Relaxed point defects in SiC (P3m1)

Each is one defect in a periodic cell, named by the atoms that it adds and removes. Nearby atoms may have rearranged, and its site needn't be the most stable one. Unless it was free, the lattice is the bulk crystal's, which may come from another functional.

In in place of one Si atom (C90InSi89, charge +1), loosely relaxed in r2SCAN:
180
Lattice="9.2341 0 0 4.6171 7.997 0 0 0 25.182" pbc="T T T"
C 1.755 2.799 1.778
C 7.53 2.785 1.786
C 4.632 7.806 1.792
C 3.077 0.001 1.885
C 6.16 0.002 1.886
C 4.628 2.681 1.868
C 3.093 5.339 1.871
C 6.155 5.334 1.877
C 9.233 5.333 1.885
Si 3.102 1.763 2.536
Si 6.149 1.773 2.529
In 9.22 1.769 2.544
Si 4.625 4.453 2.526
Si 7.667 4.459 2.516
Si 10.779 4.478 2.535
Si 6.149 7.082 2.514
Si 9.235 7.111 2.525
Si 12.312 7.103 2.525
C 3.085 1.788 4.42
C 6.172 1.789 4.418
C 7.702 4.449 4.415
C 10.784 4.45 4.42
C 4.626 4.451 4.416
C 6.161 7.117 4.414
C 9.245 7.118 4.416
C 12.328 7.121 4.418
C 9.248 1.788 4.632
Si 3.082 0.003 5.048
Si 6.166 0.008 5.05
Si 9.237 5.338 5.047
Si 0.015 0.002 5.096
Si 1.553 2.679 5.101
Si 4.627 2.676 5.053
Si 7.702 2.683 5.096
Si 3.09 5.34 5.053
Si 6.162 5.339 5.051
C 3.081 0.004 6.931
C 6.161 0.005 6.932
C 4.622 2.672 6.936
C 3.085 5.335 6.937
C 6.158 5.334 6.936
C 9.238 5.334 6.93
C 1.561 2.68 6.968
C 7.684 2.68 6.967
C 4.622 7.982 6.968
Si 1.543 0.89 7.58
Si 4.62 0.891 7.568
Si 7.697 0.891 7.578
Si 3.088 3.561 7.588
Si 6.153 3.561 7.587
Si 9.236 3.559 7.58
Si 4.621 6.216 7.587
Si 7.696 6.221 7.568
Si 10.776 6.222 7.569
C 1.538 0.887 9.466
C 4.615 0.888 9.459
C 7.692 0.887 9.465
C 3.081 3.556 9.471
C 6.149 3.556 9.47
C 9.232 3.555 9.465
C 4.615 6.213 9.471
C 7.692 6.218 9.459
C 10.772 6.218 9.459
Si 0 -0.001 10.088
Si 3.079 0.001 10.087
Si 6.156 0.001 10.086
Si 1.541 2.668 10.089
Si 4.617 2.667 10.093
Si 7.694 2.667 10.087
Si 3.079 5.332 10.094
Si 6.155 5.332 10.093
Si 9.235 5.333 10.087
C 0.002 0.003 11.97
C 3.08 0.002 11.969
C 6.157 0.002 11.969
C 1.541 2.669 11.97
C 4.619 2.667 11.973
C 7.696 2.669 11.969
C 6.159 5.335 11.973
C 9.235 5.335 11.969
C 12.312 5.335 11.974
Si 3.081 1.781 12.602
Si 6.16 1.781 12.601
Si 9.237 1.781 12.599
Si 4.62 4.447 12.601
Si 7.699 4.447 12.601
Si 10.775 4.447 12.602
Si 6.159 7.113 12.602
Si 9.237 7.113 12.602
Si 12.315 7.114 12.601
C 3.082 1.783 14.491
C 6.161 1.783 14.491
C 9.239 1.783 14.489
C 4.622 4.449 14.491
C 7.701 4.449 14.491
C 10.778 4.449 14.491
C 6.161 7.115 14.491
C 9.239 7.115 14.492
C 12.317 7.115 14.491
Si 0.003 0.005 15.112
Si 3.081 0.004 15.114
Si 6.159 0.004 15.114
Si 1.541 2.67 15.112
Si 4.62 2.67 15.113
Si 7.699 2.67 15.111
Si 3.081 5.336 15.113
Si 6.16 5.336 15.113
Si 9.237 5.335 15.114
C 3.075 0 17
C 6.153 0 17
C 9.231 0.001 16.997
C 4.613 2.665 16.998
C 7.692 2.665 16.997
C 10.769 2.665 16.997
C 6.152 5.332 16.999
C 9.231 5.331 17
C 12.309 5.331 16.999
Si 1.533 0.887 17.619
Si 4.611 0.886 17.619
Si 7.69 0.887 17.619
Si 3.07 3.551 17.617
Si 6.151 3.551 17.617
Si 9.228 3.551 17.619
Si 4.611 6.219 17.617
Si 7.689 6.217 17.619
Si 10.767 6.218 17.62
C 1.528 0.883 19.508
C 4.607 0.882 19.507
C 7.685 0.883 19.507
C 3.065 3.547 19.503
C 6.147 3.547 19.503
C 9.224 3.548 19.507
C 4.606 6.217 19.504
C 7.685 6.214 19.507
C 10.762 6.214 19.508
Si 3.066 1.768 20.13
Si 6.143 1.768 20.131
Si 9.221 1.769 20.133
Si 4.604 4.435 20.115
Si 7.683 4.436 20.13
Si 10.759 4.436 20.13
Si 6.144 7.101 20.13
Si 9.221 7.101 20.135
Si 12.297 7.102 20.131
C 3.062 1.765 22.027
C 6.139 1.765 22.027
C 9.218 1.766 22.031
C 4.6 4.432 21.997
C 7.678 4.434 22.027
C 10.756 4.434 22.027
C 6.14 7.097 22.027
C 9.217 7.097 22.034
C 12.295 7.098 22.027
Si 1.526 0.878 22.643
Si 4.604 0.88 22.648
Si 7.68 0.88 22.647
Si 3.07 3.549 22.62
Si 9.219 3.547 22.641
Si 6.133 3.55 22.624
Si 4.602 6.201 22.626
Si 7.68 6.211 22.65
Si 10.759 6.212 22.648
C 1.531 0.881 24.54
C 4.607 0.881 24.546
C 7.686 0.883 24.541
C 3.09 3.563 24.505
C 6.129 3.56 24.501
C 9.223 3.554 24.539
C 4.607 6.197 24.502
C 7.683 6.214 24.548
C 10.762 6.216 24.546
Si 1.548 2.671 25.122
Si 4.613 2.662 25.149
Si 7.659 2.674 25.134
Si 4.606 7.963 25.14
Si 6.141 5.324 25.163
Si 9.226 5.328 25.171
Si 12.307 5.331 25.154
Si 7.687 7.993 25.171
Si 10.768 7.995 25.17

In in place of one Si atom (C90InSi89, atomic moments summing to 0.6 μB), loosely relaxed in r2SCAN:
180
Lattice="9.2341 0 0 4.6171 7.997 0 0 0 25.182" pbc="T T T"
C 1.746 2.791 1.778
C 7.536 2.785 1.79
C 4.636 7.807 1.795
C 3.079 0 1.884
C 6.166 0.005 1.886
C 4.621 2.678 1.868
C 3.086 5.333 1.87
C 6.159 5.334 1.875
C 9.234 5.335 1.883
Si 3.107 1.769 2.525
Si 6.15 1.788 2.514
In 9.218 1.768 2.541
Si 4.628 4.455 2.513
Si 7.673 4.461 2.507
Si 10.785 4.477 2.522
Si 6.154 7.083 2.505
Si 9.241 7.115 2.518
Si 12.324 7.096 2.51
C 3.084 1.788 4.416
C 6.173 1.79 4.412
C 7.702 4.447 4.412
C 10.783 4.448 4.415
C 4.626 4.451 4.41
C 6.16 7.118 4.411
C 9.245 7.118 4.412
C 12.33 7.121 4.411
C 9.248 1.787 4.638
Si 3.081 0.003 5.037
Si 6.167 0.008 5.036
Si 4.626 2.674 5.041
Si 3.088 5.339 5.04
Si 6.161 5.338 5.04
Si 9.237 5.335 5.036
Si 0.012 0.002 5.089
Si 1.55 2.676 5.092
Si 7.702 2.678 5.088
C 3.081 0.004 6.926
C 6.162 0.005 6.926
C 4.622 2.672 6.931
C 3.085 5.334 6.931
C 6.158 5.333 6.931
C 9.239 5.334 6.926
C 1.562 2.681 6.967
C 7.683 2.68 6.965
C 4.622 7.981 6.967
Si 1.542 0.89 7.571
Si 4.619 0.891 7.558
Si 7.697 0.89 7.571
Si 3.087 3.56 7.579
Si 6.152 3.559 7.577
Si 9.236 3.557 7.571
Si 4.619 6.215 7.578
Si 7.695 6.221 7.559
Si 10.776 6.221 7.559
C 1.539 0.887 9.462
C 4.615 0.888 9.454
C 7.692 0.887 9.462
C 3.082 3.556 9.467
C 6.149 3.556 9.466
C 9.233 3.554 9.461
C 4.615 6.213 9.467
C 7.693 6.218 9.454
C 10.772 6.218 9.454
Si 0.001 0 10.08
Si 3.08 0.001 10.078
Si 6.157 0.001 10.078
Si 1.542 2.668 10.08
Si 4.619 2.668 10.085
Si 7.695 2.668 10.079
Si 3.08 5.333 10.085
Si 6.157 5.332 10.085
Si 9.235 5.333 10.078
C 0.004 0.004 11.966
C 3.083 0.003 11.964
C 6.159 0.004 11.964
C 1.543 2.67 11.966
C 4.621 2.668 11.969
C 7.699 2.67 11.965
C 3.08 5.336 11.969
C 6.161 5.336 11.968
C 9.238 5.336 11.964
Si 3.084 1.783 12.595
Si 6.163 1.783 12.594
Si 9.24 1.783 12.593
Si 4.623 4.449 12.595
Si 7.702 4.449 12.594
Si 10.779 4.449 12.595
Si 6.163 7.115 12.595
Si 9.24 7.115 12.595
Si 12.318 7.115 12.594
C 3.087 1.786 14.486
C 6.166 1.785 14.486
C 9.244 1.786 14.485
C 4.627 4.452 14.487
C 7.705 4.452 14.486
C 10.782 4.451 14.486
C 6.166 7.118 14.486
C 9.244 7.117 14.487
C 12.322 7.118 14.486
Si 0.007 0.007 15.107
Si 3.085 0.006 15.108
Si 6.163 0.006 15.108
Si 1.545 2.671 15.107
Si 4.624 2.671 15.107
Si 7.702 2.671 15.106
Si 3.084 5.338 15.108
Si 6.163 5.338 15.107
Si 9.241 5.337 15.108
C 0.004 0.004 16.992
C 3.081 0.004 16.994
C 6.16 0.004 16.994
C 1.542 2.669 16.993
C 4.621 2.669 16.993
C 7.699 2.669 16.992
C 3.081 5.335 16.994
C 6.159 5.335 16.993
C 9.238 5.335 16.995
Si 1.539 0.89 17.617
Si 4.618 0.889 17.617
Si 7.696 0.89 17.616
Si 3.077 3.554 17.614
Si 6.158 3.554 17.614
Si 9.234 3.554 17.616
Si 4.618 6.223 17.615
Si 7.696 6.221 17.616
Si 10.774 6.221 17.617
C 1.536 0.887 19.503
C 4.614 0.886 19.503
C 7.693 0.887 19.503
C 3.073 3.551 19.498
C 6.155 3.551 19.498
C 9.231 3.552 19.503
C 4.614 6.22 19.499
C 7.693 6.218 19.503
C 10.77 6.218 19.503
Si 3.073 1.772 20.131
Si 6.151 1.772 20.131
Si 9.229 1.773 20.133
Si 4.611 4.439 20.116
Si 7.69 4.44 20.131
Si 10.767 4.44 20.131
Si 6.152 7.104 20.131
Si 9.229 7.104 20.135
Si 12.306 7.105 20.132
C 3.07 1.77 22.024
C 6.147 1.77 22.024
C 9.226 1.77 22.028
C 4.608 4.436 21.993
C 7.686 4.437 22.024
C 10.764 4.437 22.024
C 6.148 7.1 22.024
C 9.225 7.101 22.03
C 12.303 7.102 22.024
Si 1.534 0.882 22.647
Si 3.08 3.555 22.626
Si 6.141 3.555 22.629
Si 9.227 3.552 22.646
Si 4.611 6.204 22.631
Si 4.612 0.884 22.651
Si 7.688 0.884 22.651
Si 7.688 6.215 22.652
Si 10.768 6.216 22.651
C 1.538 0.883 24.539
C 4.614 0.886 24.544
C 7.693 0.886 24.54
C 3.092 3.562 24.504
C 6.138 3.562 24.502
C 9.229 3.556 24.538
C 4.614 6.202 24.502
C 7.69 6.216 24.545
C 10.771 6.219 24.544
Si 1.557 2.677 25.121
Si 7.669 2.681 25.139
Si 4.617 7.967 25.145
Si 3.078 -0.001 25.171
Si 6.159 0.003 25.172
Si 4.62 2.67 25.15
Si 3.083 5.332 25.154
Si 6.149 5.329 25.162
Si 9.234 5.333 25.171

Cu in place of one Si atom (C90CuSi89, charge -3), loosely relaxed in r2SCAN:
180
Lattice="9.2341 0 0 4.6171 7.997 0 0 0 25.182" pbc="T T T"
Si 3.069 0 0.018
Si 6.163 0 0.016
Si 1.541 2.662 0.048
Si 4.616 2.669 0.013
Si 7.695 2.664 0.047
Si 3.085 5.321 0.014
Si 6.148 5.321 0.018
Si 9.234 5.316 0.019
Si 4.619 7.99 0.047
C 1.643 2.724 1.841
C 7.597 2.736 1.842
C 4.63 7.87 1.842
C 3.083 0 1.894
C 6.162 0.001 1.893
C 4.622 2.655 1.894
C 6.169 5.336 1.899
C 9.239 5.33 1.895
C 12.308 5.338 1.895
Si 3.054 1.8 2.493
Si 6.194 1.804 2.495
Cu 9.228 1.769 2.514
Si 4.625 4.446 2.496
Si 7.696 4.405 2.492
Si 10.784 4.407 2.493
Si 6.126 7.125 2.494
Si 9.241 7.11 2.503
Si 12.357 7.126 2.495
C 3.085 1.786 4.41
C 6.166 1.787 4.411
C 4.626 4.45 4.412
C 7.702 4.446 4.412
C 10.783 4.446 4.41
C 6.161 7.114 4.414
C 9.243 7.115 4.413
C 12.325 7.114 4.412
C 9.243 1.784 4.56
Si 3.074 0.008 5.005
Si 6.171 0.009 5.005
Si 9.24 0.038 5.013
Si 4.623 2.666 5.007
Si 7.73 2.653 5.013
Si 10.75 2.653 5.012
Si 6.167 5.338 5.01
Si 9.239 5.324 5.006
Si 12.314 5.337 5.008
C 3.079 0.003 6.923
C 6.159 0.003 6.923
C 1.556 2.677 6.945
C 4.619 2.671 6.926
C 7.682 2.678 6.947
C 3.082 5.333 6.927
C 6.155 5.333 6.928
C 9.236 5.334 6.923
C 4.62 7.982 6.948
Si 1.533 0.892 7.535
Si 4.616 0.891 7.533
Si 7.699 0.892 7.535
Si 9.233 3.55 7.535
Si 3.079 3.556 7.545
Si 6.155 3.556 7.545
Si 4.616 6.22 7.546
Si 7.693 6.22 7.533
Si 10.774 6.22 7.533
C 4.612 0.89 9.449
C 7.689 6.219 9.45
C 10.769 6.22 9.449
C 1.535 0.889 9.454
C 7.689 0.888 9.453
C 3.078 3.557 9.459
C 6.146 3.557 9.459
C 9.229 3.555 9.453
C 4.612 6.215 9.46
Si 3.076 0.004 10.057
Si 6.154 0.004 10.057
Si 9.232 0.002 10.057
Si 4.615 2.671 10.064
Si 7.692 2.67 10.057
Si 10.773 2.67 10.057
Si 6.152 5.333 10.064
Si 9.232 5.334 10.057
Si 12.312 5.334 10.064
C 3.078 0.006 11.958
C 6.156 0.007 11.958
C 9.234 0.007 11.959
C 4.617 2.671 11.963
C 7.695 2.673 11.959
C 10.773 2.672 11.959
C 6.157 5.339 11.962
C 9.234 5.338 11.958
C 12.311 5.339 11.963
Si 3.08 1.786 12.585
Si 6.159 1.786 12.585
Si 9.237 1.787 12.584
Si 4.62 4.452 12.587
Si 7.698 4.452 12.585
Si 10.775 4.452 12.585
Si 6.159 7.118 12.586
Si 9.237 7.118 12.584
Si 12.315 7.119 12.585
C 3.084 1.788 14.482
C 6.163 1.788 14.482
C 9.241 1.789 14.481
C 4.623 4.455 14.483
C 7.702 4.454 14.482
C 10.779 4.454 14.482
C 6.162 7.121 14.482
C 9.241 7.12 14.482
C 12.318 7.121 14.482
Si 3.081 0.008 15.111
Si 6.16 0.009 15.11
Si 9.238 0.009 15.109
Si 4.621 2.674 15.109
Si 7.699 2.674 15.109
Si 10.776 2.674 15.109
Si 6.16 5.34 15.109
Si 9.238 5.339 15.11
Si 12.315 5.34 15.109
C 3.078 0.004 16.993
C 6.157 0.004 16.993
C 9.235 0.006 16.992
C 4.618 2.67 16.992
C 7.697 2.669 16.991
C 10.773 2.669 16.992
C 6.157 5.336 16.992
C 9.235 5.335 16.993
C 12.313 5.336 16.992
Si 1.537 0.89 17.631
Si 4.615 0.888 17.631
Si 7.694 0.89 17.631
Si 3.074 3.553 17.629
Si 6.156 3.554 17.627
Si 9.233 3.554 17.631
Si 4.615 6.222 17.628
Si 7.694 6.22 17.63
Si 10.771 6.22 17.631
C 1.534 0.885 19.509
C 4.612 0.883 19.507
C 7.691 0.885 19.508
C 3.072 3.549 19.503
C 6.153 3.549 19.502
C 9.23 3.55 19.508
C 4.613 6.218 19.502
C 7.69 6.216 19.507
C 10.768 6.216 19.508
Si 4.61 4.435 20.145
Si 3.072 1.77 20.157
Si 6.149 1.769 20.157
Si 9.227 1.77 20.161
Si 7.688 4.435 20.157
Si 10.767 4.436 20.157
Si 6.149 7.101 20.157
Si 9.227 7.101 20.159
Si 12.305 7.101 20.157
C 3.068 1.764 22.035
C 6.147 1.763 22.035
C 9.225 1.765 22.04
C 4.608 4.431 22.01
C 7.686 4.431 22.035
C 10.763 4.431 22.035
C 6.147 7.097 22.035
C 9.224 7.095 22.04
C 12.302 7.097 22.035
Si 1.533 0.879 22.693
Si 4.61 0.881 22.685
Si 7.689 0.879 22.693
Si 3.079 3.549 22.675
Si 6.142 3.548 22.675
Si 9.227 3.545 22.692
Si 4.61 6.203 22.676
Si 7.686 6.209 22.687
Si 10.769 6.209 22.686
C 3.081 3.549 24.529
C 6.146 3.547 24.528
C 4.612 6.206 24.529
C 1.536 0.883 24.553
C 4.613 0.881 24.556
C 7.694 0.882 24.554
C 9.233 3.545 24.552
C 7.692 6.212 24.559
C 10.77 6.212 24.557

Cu in place of one Si atom (C90CuSi89, charge -1, atomic moments summing to 1.3 μB), loosely relaxed in r2SCAN:
180
Lattice="9.2341 0 0 4.6171 7.997 0 0 0 25.182" pbc="T T T"
Si 3.075 0.006 0
Si 6.158 0.005 0
Si 9.233 0.011 -0.002
Si 9.234 5.332 -0.001
C 1.631 2.73 1.819
C 7.61 2.731 1.814
C 4.621 7.894 1.844
C 3.078 0.004 1.887
C 6.156 0.003 1.887
C 4.621 2.671 1.877
C 3.083 5.339 1.88
C 6.16 5.339 1.883
C 9.236 5.338 1.885
Si 3.069 1.783 2.517
Si 6.179 1.784 2.513
Cu 9.236 1.795 2.542
Si 7.698 4.435 2.505
Si 10.773 4.444 2.515
Si 4.625 4.451 2.511
Si 6.15 7.117 2.52
Si 9.236 7.114 2.516
Si 12.319 7.123 2.525
C 3.082 1.781 4.413
C 6.165 1.781 4.41
C 4.623 4.446 4.411
C 7.701 4.438 4.409
C 10.779 4.439 4.413
C 6.16 7.109 4.42
C 9.239 7.111 4.415
C 12.32 7.11 4.42
C 9.245 1.759 4.546
Si 3.076 0.002 5.03
Si 6.161 0.002 5.03
Si 7.72 2.648 5.035
Si 10.758 2.649 5.041
Si 4.622 2.663 5.026
Si 3.078 5.33 5.029
Si 6.163 5.328 5.029
Si 9.235 5.324 5.026
Si 9.237 0.012 5.054
C 1.55 2.669 6.947
C 4.617 2.665 6.925
C 7.685 2.669 6.943
C 3.078 5.326 6.928
C 6.155 5.326 6.928
C 9.233 5.328 6.925
C 7.693 7.994 6.927
C 10.773 7.995 6.927
C 4.617 7.974 6.956
Si 4.613 0.885 7.549
Si 10.77 6.214 7.549
Si 1.532 0.884 7.555
Si 7.695 0.884 7.555
Si 6.152 3.549 7.557
Si 9.231 3.546 7.553
Si 3.078 3.55 7.559
Si 4.614 6.208 7.563
Si 7.691 6.214 7.55
C 1.532 0.881 9.458
C 4.61 0.882 9.452
C 7.687 0.881 9.458
C 3.074 3.549 9.461
C 6.146 3.548 9.458
C 9.227 3.548 9.456
C 4.609 6.207 9.463
C 7.687 6.213 9.453
C 10.766 6.213 9.452
Si 4.613 2.662 10.074
Si 7.69 2.662 10.071
Si 10.77 2.662 10.071
Si 6.151 5.326 10.074
Si 9.23 5.327 10.07
Si 12.308 5.327 10.075
Si 7.691 7.993 10.07
Si 10.769 7.993 10.07
Si 13.847 7.991 10.071
C 3.078 0 11.963
C 6.155 0 11.963
C 9.233 -0.001 11.965
C 4.616 2.665 11.965
C 7.694 2.666 11.964
C 10.772 2.666 11.964
C 6.156 5.331 11.966
C 9.233 5.332 11.963
C 12.31 5.332 11.967
Si 3.079 1.78 12.592
Si 6.158 1.779 12.592
Si 9.236 1.78 12.591
Si 4.619 4.445 12.592
Si 7.698 4.445 12.592
Si 10.774 4.445 12.592
Si 6.159 7.111 12.591
Si 9.236 7.111 12.592
Si 12.314 7.111 12.592
C 3.085 1.784 14.487
C 6.163 1.784 14.488
C 9.241 1.784 14.486
C 4.624 4.45 14.488
C 7.702 4.45 14.487
C 10.78 4.45 14.488
C 6.163 7.116 14.487
C 9.241 7.115 14.488
C 12.319 7.116 14.488
Si 0.005 0.005 15.11
Si 3.082 0.005 15.111
Si 6.161 0.005 15.111
Si 1.543 2.67 15.11
Si 4.621 2.67 15.11
Si 7.7 2.67 15.11
Si 3.082 5.336 15.11
Si 6.161 5.336 15.11
Si 9.239 5.336 15.111
C 0.004 0.004 16.996
C 3.081 0.003 16.998
C 6.16 0.004 16.998
C 1.542 2.669 16.996
C 4.621 2.669 16.997
C 7.699 2.669 16.996
C 3.082 5.335 16.997
C 6.16 5.335 16.997
C 9.237 5.335 16.998
Si 1.54 0.89 17.624
Si 4.618 0.89 17.624
Si 7.697 0.89 17.624
Si 3.078 3.555 17.622
Si 6.157 3.555 17.623
Si 9.235 3.555 17.624
Si 4.618 6.223 17.623
Si 7.696 6.221 17.625
Si 10.774 6.221 17.624
C 1.538 0.888 19.508
C 4.616 0.887 19.508
C 7.694 0.889 19.508
C 3.076 3.554 19.505
C 6.156 3.554 19.505
C 9.233 3.554 19.507
C 4.616 6.222 19.505
C 7.694 6.22 19.508
C 10.771 6.22 19.508
Si 3.075 1.775 20.143
Si 6.153 1.775 20.142
Si 9.231 1.775 20.145
Si 4.614 4.443 20.134
Si 7.692 4.441 20.143
Si 10.77 4.441 20.142
Si 6.153 7.107 20.145
Si 9.23 7.106 20.146
Si 12.309 7.107 20.143
C 3.073 1.774 22.03
C 6.148 1.773 22.03
C 9.228 1.774 22.033
C 4.61 4.443 22.013
C 7.689 4.44 22.029
C 10.767 4.441 22.028
C 6.151 7.107 22.032
C 9.228 7.105 22.035
C 12.305 7.105 22.031
Si 1.536 0.889 22.666
Si 4.613 0.888 22.666
Si 7.691 0.888 22.664
Si 3.08 3.558 22.652
Si 6.146 3.558 22.65
Si 9.231 3.556 22.662
Si 4.614 6.217 22.657
Si 7.69 6.219 22.666
Si 10.77 6.219 22.666
C 1.538 0.895 24.545
C 4.614 0.89 24.549
C 7.689 0.892 24.543
C 3.086 3.563 24.521
C 6.143 3.563 24.519
C 9.232 3.56 24.538
C 4.616 6.219 24.533
C 7.693 6.222 24.55
C 10.771 6.222 24.549
Si 4.618 2.675 25.169
Si 7.69 2.678 25.168
Si 10.777 2.679 25.17
Si 3.082 5.334 25.174
Si 6.153 5.333 25.178

Cu in place of one Si atom (C90CuSi89, charge +1, atomic moments summing to 1.3 μB), relaxed in r2SCAN:
180
Lattice="9.2341 0 0 4.6171 7.997 0 0 0 25.182" pbc="T T T"
Si 0 0 0.007
Si 3.079 -0.001 0.007
Si 6.156 -0.001 0.006
Si 1.539 2.666 0.008
Si 4.618 2.666 0.007
Si 7.695 2.666 0.007
Si 3.078 5.332 0.007
Si 6.157 5.331 0.007
Si 9.236 5.332 0.008
C 0.003 0.002 1.89
C 3.081 0.002 1.89
C 6.159 0.002 1.889
C 1.542 2.668 1.891
C 4.62 2.668 1.89
C 7.698 2.668 1.89
C 3.081 5.334 1.89
C 6.159 5.334 1.89
C 9.238 5.334 1.89
Si 3.083 1.781 2.522
Si 6.162 1.782 2.522
Si 9.24 1.782 2.522
Si 4.623 4.447 2.522
Si 7.701 4.447 2.522
Si 10.779 4.447 2.523
Si 6.162 7.113 2.522
Si 9.24 7.113 2.522
Si 12.318 7.113 2.522
C 3.086 1.784 4.414
C 6.164 1.784 4.413
C 9.242 1.784 4.413
C 4.625 4.449 4.413
C 7.703 4.449 4.413
C 10.781 4.449 4.414
C 6.164 7.115 4.414
C 9.242 7.115 4.414
C 12.32 7.115 4.413
Si 0.005 0.004 5.034
Si 3.083 0.004 5.034
Si 6.161 0.004 5.034
Si 1.543 2.669 5.034
Si 4.622 2.669 5.034
Si 7.7 2.669 5.034
Si 3.083 5.335 5.034
Si 6.161 5.335 5.034
Si 9.239 5.335 5.034
C 0.002 0.001 6.922
C 3.08 0.001 6.922
C 6.158 0.002 6.922
C 1.541 2.667 6.922
C 4.619 2.667 6.922
C 7.696 2.667 6.922
C 3.08 5.333 6.922
C 6.158 5.332 6.922
C 9.236 5.333 6.922
Si 1.538 0.888 7.547
Si 4.616 0.888 7.547
Si 7.694 0.888 7.547
Si 3.077 3.553 7.547
Si 6.155 3.553 7.547
Si 9.233 3.553 7.547
Si 4.616 6.219 7.547
Si 7.694 6.219 7.547
Si 10.772 6.219 7.547
C 1.535 0.885 9.444
C 4.613 0.885 9.445
C 7.691 0.885 9.445
C 9.23 3.55 9.444
C 3.074 3.55 9.445
C 6.151 3.55 9.444
C 4.613 6.216 9.445
C 7.69 6.216 9.444
C 10.769 6.216 9.445
Si 6.155 -0.001 10.056
Si 1.538 2.665 10.057
Si 4.616 2.665 10.058
Si 7.693 2.665 10.058
Si 3.077 5.33 10.056
Si 6.155 5.329 10.057
Si 9.232 5.33 10.055
Si 4.616 7.996 10.056
Si 7.694 7.996 10.056
C 9.234 5.331 11.949
C 0.001 0.001 11.952
C 3.079 0.001 11.951
C 6.157 0.002 11.952
C 1.54 2.667 11.951
C 4.617 2.666 11.952
C 7.695 2.667 11.952
C 3.08 5.331 11.951
C 6.157 5.33 11.952
Si 3.082 1.781 12.572
Si 6.159 1.783 12.575
Si 9.235 1.783 12.569
Si 4.621 4.444 12.575
Si 7.699 4.446 12.575
Si 10.775 4.447 12.568
Si 6.161 7.107 12.568
Si 9.238 7.109 12.568
Si 12.315 7.11 12.566
C 3.086 1.784 14.474
C 6.163 1.786 14.479
C 9.239 1.787 14.472
C 4.626 4.448 14.479
C 7.704 4.45 14.479
C 10.781 4.458 14.47
C 6.165 7.11 14.471
C 9.249 7.11 14.47
C 12.314 7.111 14.471
Si 0.014 0.01 15.063
Si 3.081 0.007 15.072
Si 6.16 0.01 15.088
Si 1.545 2.668 15.075
Si 4.621 2.67 15.097
Si 7.698 2.672 15.097
Si 3.086 5.333 15.092
Si 6.161 5.332 15.097
Si 9.239 5.335 15.1
C 10.76 2.77 16.946
C 7.775 7.931 16.943
C 13.762 7.941 16.941
C 4.621 2.669 16.993
C 7.694 2.674 16.993
C 6.161 5.327 16.993
C 9.238 5.334 16.992
C 12.305 5.333 16.987
C 10.772 7.988 16.985
Cu 1.547 0.894 17.642
Si 4.615 0.915 17.646
Si 7.69 0.924 17.649
Si 3.095 3.544 17.642
Si 6.156 3.554 17.628
Si 9.224 3.563 17.633
Si 4.639 6.196 17.646
Si 7.697 6.202 17.633
Si 10.768 6.215 17.633
C 4.615 0.886 19.518
C 7.692 0.888 19.519
C 3.075 3.553 19.517
C 6.153 3.552 19.513
C 9.231 3.555 19.514
C 4.616 6.215 19.517
C 7.694 6.215 19.514
C 10.772 6.219 19.513
C 1.532 0.883 19.635
Si 3.085 1.781 20.162
Si 6.15 1.776 20.16
Si 9.217 1.787 20.163
Si 4.614 4.436 20.16
Si 7.69 4.438 20.157
Si 10.767 4.441 20.156
Si 6.156 7.086 20.163
Si 9.23 7.101 20.155
Si 12.308 7.103 20.155
C 6.148 1.77 22.045
C 4.609 4.435 22.044
C 7.687 4.435 22.043
C 10.765 4.436 22.043
C 9.226 7.101 22.043
C 12.305 7.102 22.042
C 3.071 1.771 22.054
C 9.223 1.773 22.057
C 6.149 7.096 22.057
Si 1.532 0.883 22.68
Si 4.614 0.882 22.677
Si 7.687 0.883 22.678
Si 6.151 3.55 22.677
Si 3.072 3.553 22.678
Si 9.228 3.554 22.68
Si 4.61 6.213 22.679
Si 7.693 6.213 22.679
Si 10.769 6.216 22.675
C 1.537 0.886 24.562
C 4.614 0.886 24.558
C 7.693 0.886 24.559
C 3.076 3.552 24.559
C 6.154 3.552 24.558
C 9.232 3.553 24.56
C 4.614 6.217 24.56
C 7.694 6.217 24.56
C 10.771 6.217 24.557
